Relaxed structures from a DFT study of the gas-phase oxidative addition Ni(PF3)3 + H2O → NiH(OH)(PF3)3

They can include metastable forms and fragments. Learned potentials proposed many of the starting structures.

A free molecule (9 F, 2 H, 1 Ni, 1 O and 3 P atoms, singlet), relaxed in ωB97X-D3(BJ):
16
pbc="F F F"
Ni 0.076 -0.133 -0.067
F -2.107 -2.046 -1.311
P -1.58 -1.42 0.016
F -1.467 -2.729 0.855
F -2.936 -0.89 0.583
F 2.528 -1.191 1.829
P 1.449 -0.092 1.578
F 2.352 1.167 1.695
F 0.802 -0.065 2.993
F 1.369 2.305 -1.571
P 0.467 1.061 -1.788
F 1.113 0.527 -3.108
F -0.78 1.755 -2.409
H 0.681 -1.325 -0.627
O -0.511 1.54 0.583
H -1.459 1.536 0.749

The reactants' complex (9 F, 2 H, 1 Ni, 1 O and 3 P atoms, singlet), relaxed in ωB97X-D3(BJ):
16
pbc="F F F"
Ni -0.065 0.037 0.08
F -1.83 -2.278 -1.079
P -0.345 -1.778 -0.867
F 0.235 -3.104 -0.266
F 0.157 -2.003 -2.336
F 1.455 -1.556 2.349
P 0.908 -0.152 1.91
F 0.171 0.215 3.247
F 2.228 0.656 2.167
F -0.1 2.681 -1.604
P 0.795 1.462 -1.145
F 2.044 2.289 -0.683
F 1.344 1.065 -2.559
O -2.043 0.771 0.518
H -2.238 1.567 0.007
H -2.717 0.129 0.26
